Relaxed structures from a DFT study of N on O's site in amorphous In-Ga oxide (In:Ga = 1:2)

They can include metastable forms and reference structures, such as a clean host or a free molecule. Learned potentials proposed many of the starting structures, and made any amorphous part.

A periodic cell (Ga48In24NO107, charge -1), relaxed in r2SCAN:
180
Lattice="13.1035 0 0 0 13.1035 0 0 0 13.1035" pbc="T T T"
O 3.147 9.985 0.024
O 3.024 12.875 0.006
O 5.357 1.132 0.104
In 9.309 10.324 0.162
Ga 4.546 6.116 0.304
O 0.73 8.258 0.454
O 0.57 11.176 0.832
N 8.615 2.846 0.9
O 6.463 6.525 0.866
O 8.587 8.492 0.869
Ga 3.397 1.273 1.04
O 5.97 9.484 1.024
O 10.88 0.712 1.145
O 5.936 3.466 1.147
O 3.665 7.753 1.218
In 7.776 4.844 1.326
O 9.755 5.959 1.283
In 6.983 1.597 1.45
Ga 11.7 5.307 1.485
Ga 4.205 9.524 1.518
O 11.057 9.958 1.524
Ga 0.415 3.077 1.631
O 9.075 11.72 1.649
O 11.599 3.403 1.72
Ga 6.954 8.088 1.736
Ga 10.118 2.331 1.895
O 1.704 1.853 2.042
O 4.262 5.342 2.005
In 10.184 7.952 2.151
O 0.44 4.795 2.312
O 12.031 6.964 2.32
Ga 0.566 7.85 2.283
In 11.034 11.993 2.337
O 6.84 12.934 2.529
O 4.129 0.923 2.638
Ga 5.252 3.869 2.832
In 1.289 11.12 2.819
O 3.257 10.191 2.913
Ga 3.622 6.767 3.001
O 1.802 6.883 3.246
Ga 8.124 11.863 3.204
O 0.253 9.365 3.291
O 6.916 4.909 3.416
O 7.704 7.74 3.355
O 12.698 12.404 3.383
O 4.906 8.149 3.484
Ga 2.744 1.597 3.709
O 9.594 2.262 3.703
O 6.465 2.402 3.674
O 3.721 3.296 3.767
O 2.087 12.703 3.91
Ga 0.605 5.503 4.039
In 5.611 0.464 4.085
O 10.133 8.668 4.136
O 7.55 10.425 4.205
O 9.744 12.313 4.163
In 6.271 6.647 4.521
Ga 4.306 9.619 4.492
In 8.027 3.463 4.736
O 4.309 5.968 4.655
O 4.947 11.441 4.717
Ga 8.398 8.83 4.82
Ga 0.372 0.119 4.859
O 1.281 1.819 4.856
O 12.422 4.109 4.947
In 12.063 8.933 4.879
O 12.835 6.872 5.006
Ga 3.615 4.387 5.241
O 9.739 5.135 5.243
In 10.136 1.063 5.315
O 1.796 4.71 5.327
O 3.981 0.946 5.359
O 7.137 12.875 5.43
In 3.073 12.042 5.644
O 2.845 9.845 5.662
O 11.647 10.871 5.683
Ga 6.508 11.061 5.742
Ga 0.711 3.256 5.791
Ga 9.915 11.323 5.807
O 7.681 7.437 5.945
O 5.703 9.269 5.896
O 12.11 0.933 5.954
Ga 11.311 4.837 6.211
O 1.022 12.202 6.287
O 8.684 2.16 6.418
O 7.26 4.78 6.38
O 8.857 9.955 6.412
Ga 8.695 5.969 6.491
O 4.61 3.667 6.58
Ga 0.356 7.132 6.743
Ga 4.552 1.842 6.847
O 12.797 8.822 6.853
O 9.511 12.732 6.904
Ga 7.695 0.433 7.116
O 2.138 7.457 7.195
O 5.114 6.527 7.288
O 12.565 5.7 7.437
Ga 5.839 8.284 7.436
Ga 2.688 9.259 7.369
In 12.917 10.897 7.38
O 0.471 2.843 7.566
O 6.794 11.376 7.624
O 3.669 11.974 7.604
O 6.041 1.204 7.69
Ga 12.69 1.244 7.732
O 10.682 3.849 7.651
Ga 6.167 5.012 7.845
Ga 3.37 6.321 7.941
O 9.67 6.237 7.993
O 3.19 1.64 8.117
O 2.517 4.724 8.098
Ga 9.543 2.487 8.249
Ga 8.337 10.208 8.231
O 4.251 8.971 8.358
O 1.51 10.135 8.499
O 11.092 1.39 8.585
O 7.187 8.77 8.566
Ga 2.622 13.087 8.701
O 0.694 0.049 8.754
O 8.376 1.095 8.834
In 0.521 4.557 8.872
O 11.696 11.309 9.037
In 5.148 11.353 9.009
O 5.623 3.801 9.067
O 9.821 9.135 9.079
O 7.082 6.031 9.181
In 3.609 3.318 9.273
Ga 10.355 4.879 9.28
In 8.687 7.434 9.405
In 10.273 12.89 9.528
O 8.752 11.457 9.557
In 6.56 1.93 9.674
O 3.689 6.596 9.738
O 9.107 3.58 9.789
O 12.008 4.186 10.123
Ga 11.031 9.967 10.133
O 3.479 12.223 10.102
O 0.739 6.343 10.155
Ga 1.167 9.755 10.237
Ga 4.188 8.398 10.277
O 6.218 12.847 10.389
O 2.108 4.018 10.631
O 10.276 6.316 10.578
O 5.233 9.945 10.565
Ga 0.427 13.067 10.644
O 12.622 9.007 10.722
O 4.576 2.119 10.752
O 1.746 1.172 10.927
Ga 2.381 5.893 10.868
O 2.433 8.661 10.977
Ga 7.821 12.188 10.99
O 11.829 0.236 11.147
In 6.558 5.876 11.157
O 1.019 11.345 11.234
In 12.206 6.88 11.301
O 7.992 7.661 11.44
O 9.169 0.239 11.481
In 4.437 0.179 11.561
O 7.028 2.716 11.552
O 5.166 7.54 11.72
O 10.8 10.666 11.84
Ga 1.927 2.668 11.916
Ga 8.741 3.279 11.901
Ga 12.017 3.705 11.905
In 6.491 9.142 12.026
O 10.527 2.656 12.052
O 5.039 4.838 12.07
O 8.325 5.132 12.244
O 7.634 10.84 12.184
Ga 10.65 0.817 12.423
Ga 5.24 2.99 12.447
Ga 9.41 6.763 12.443
O 2.725 6.323 12.569
O 10.917 7.901 12.666
O 0.339 2.918 12.821
O 12.066 5.329 12.758
Ga 2.019 11.411 12.828
Ga 2.464 8.171 12.864
In 12.345 9.702 12.986
O 3.323 2.788 13.076

A periodic cell (Ga48In24NO107, charge -1), relaxed in HSE06:
180
Lattice="13.1035 0 0 0 13.1035 0 0 0 13.1035" pbc="T T T"
O 3.164 9.979 0.026
O 3.049 12.872 0
O 5.373 1.143 0.11
In 9.312 10.329 0.156
Ga 4.539 6.109 0.314
O 0.741 8.271 0.461
O 0.6 11.165 0.827
N 8.611 2.852 0.905
O 6.477 6.515 0.855
O 8.618 8.496 0.864
Ga 3.405 1.267 1.043
O 5.972 9.47 1.002
O 10.848 0.701 1.139
O 5.945 3.472 1.155
O 3.67 7.744 1.211
In 7.788 4.842 1.329
O 9.757 5.967 1.295
In 6.985 1.614 1.457
Ga 11.696 5.304 1.483
Ga 4.212 9.507 1.525
O 11.068 9.975 1.515
Ga 0.417 3.081 1.625
O 11.601 3.397 1.716
Ga 6.978 8.085 1.695
O 9.069 11.687 1.664
Ga 10.116 2.334 1.893
O 1.706 1.86 2.041
O 4.275 5.348 2.013
In 10.21 7.962 2.134
O 0.422 4.789 2.32
O 12.036 6.965 2.304
Ga 0.569 7.847 2.285
In 11.019 11.998 2.34
O 6.857 12.966 2.548
O 4.117 0.901 2.646
Ga 5.266 3.876 2.838
In 1.284 11.111 2.817
O 3.256 10.194 2.903
Ga 3.62 6.764 3.005
O 1.802 6.869 3.232
Ga 8.119 11.868 3.21
O 7.671 7.78 3.338
O 0.257 9.358 3.296
O 6.931 4.918 3.42
O 12.687 12.391 3.378
O 4.871 8.155 3.483
Ga 2.74 1.593 3.707
O 9.596 2.274 3.704
O 6.467 2.413 3.686
O 3.733 3.287 3.754
O 2.07 12.681 3.922
Ga 0.605 5.497 4.038
In 5.606 0.474 4.089
O 10.133 8.658 4.116
O 7.561 10.447 4.236
O 9.739 12.327 4.159
In 6.271 6.674 4.489
Ga 4.287 9.624 4.493
O 4.331 5.958 4.647
In 8.028 3.475 4.74
O 4.931 11.437 4.73
Ga 8.401 8.834 4.812
Ga 0.364 0.105 4.856
O 1.28 1.805 4.854
In 12.053 8.934 4.866
O 12.429 4.108 4.96
O 12.843 6.874 4.989
Ga 3.622 4.38 5.223
In 10.143 1.074 5.302
O 1.803 4.693 5.307
O 9.743 5.118 5.262
O 3.978 0.936 5.362
O 7.1 12.88 5.453
O 2.839 9.852 5.672
O 11.619 10.855 5.686
In 3.06 12.043 5.654
Ga 0.718 3.247 5.784
Ga 6.484 11.06 5.753
Ga 9.895 11.334 5.805
O 12.107 0.939 5.948
O 7.7 7.417 5.899
O 5.694 9.242 5.877
Ga 11.312 4.819 6.221
O 0.997 12.193 6.292
O 8.694 2.174 6.401
O 7.274 4.768 6.418
O 8.869 9.949 6.418
Ga 8.696 5.964 6.492
O 4.577 3.652 6.569
Ga 0.352 7.129 6.724
Ga 4.544 1.84 6.847
O 12.794 8.817 6.824
O 9.494 12.76 6.871
Ga 7.709 0.517 7.08
O 2.13 7.445 7.186
O 5.116 6.523 7.32
O 12.564 5.703 7.429
Ga 5.807 8.297 7.438
Ga 2.666 9.248 7.367
In 12.9 10.876 7.365
O 0.46 2.848 7.559
O 6.741 11.293 7.629
O 3.642 11.981 7.614
O 6.036 1.204 7.689
Ga 12.69 1.244 7.728
O 10.683 3.849 7.668
Ga 6.191 5.033 7.881
Ga 3.365 6.322 7.949
O 9.653 6.231 8.005
O 3.195 1.647 8.129
O 2.506 4.732 8.12
Ga 8.314 10.187 8.226
Ga 9.562 2.489 8.279
O 4.224 8.953 8.352
O 7.192 8.723 8.541
O 1.481 10.11 8.495
O 11.091 1.366 8.582
Ga 2.617 0 8.711
O 0.697 0.072 8.766
O 8.366 1.129 8.82
In 0.514 4.564 8.866
O 5.612 3.782 9.038
O 11.69 11.288 9.027
In 5.135 11.381 9.01
O 9.793 9.134 9.117
O 7.092 6.006 9.24
In 3.61 3.324 9.269
Ga 10.36 4.889 9.29
In 8.681 7.423 9.418
O 8.739 11.478 9.512
In 10.287 12.871 9.529
In 6.552 1.936 9.67
O 3.667 6.605 9.742
O 9.136 3.583 9.815
O 12.017 4.183 10.122
Ga 11.036 9.951 10.136
O 3.498 12.259 10.105
O 0.726 6.326 10.178
Ga 1.163 9.759 10.24
Ga 4.179 8.4 10.272
O 6.221 12.855 10.395
O 5.235 9.944 10.531
O 2.127 4.016 10.636
O 10.287 6.326 10.582
O 12.625 9.006 10.73
Ga 0.433 13.07 10.653
O 4.585 2.133 10.756
Ga 2.376 5.887 10.87
O 1.739 1.174 10.951
O 2.433 8.675 10.981
Ga 7.827 12.184 10.964
O 11.834 0.222 11.151
In 6.573 5.908 11.21
O 1.042 11.351 11.232
In 12.205 6.878 11.313
O 9.188 0.214 11.458
O 7.036 2.72 11.542
O 7.996 7.669 11.455
In 4.451 0.205 11.565
O 5.175 7.559 11.704
O 10.806 10.644 11.844
Ga 1.937 2.674 11.921
Ga 8.744 3.29 11.898
Ga 12.017 3.705 11.904
In 6.479 9.164 12.001
O 10.53 2.654 12.062
O 5.057 4.847 12.085
O 7.655 10.829 12.153
O 8.341 5.14 12.256
Ga 10.648 0.817 12.414
Ga 5.253 2.996 12.449
Ga 9.419 6.772 12.451
O 2.733 6.331 12.562
O 10.934 7.893 12.676
O 0.349 2.939 12.82
O 12.052 5.325 12.757
Ga 2.045 11.406 12.826
Ga 2.469 8.175 12.863
In 12.355 9.705 12.993
O 3.334 2.774 13.077
